Relaxed crystal structures

GaSiTe (P-3m1), relaxed in r2SCAN:
{"group": "P-3m1", "cell": {"a": 3.997, "c": 12.807}, "sites": [["Si", "2d", "1/3", "2/3", 0.0282], ["Ga", "2d", "1/3", "2/3", 0.2152], ["Te", "2c", 0, 0, 0.3159]]}
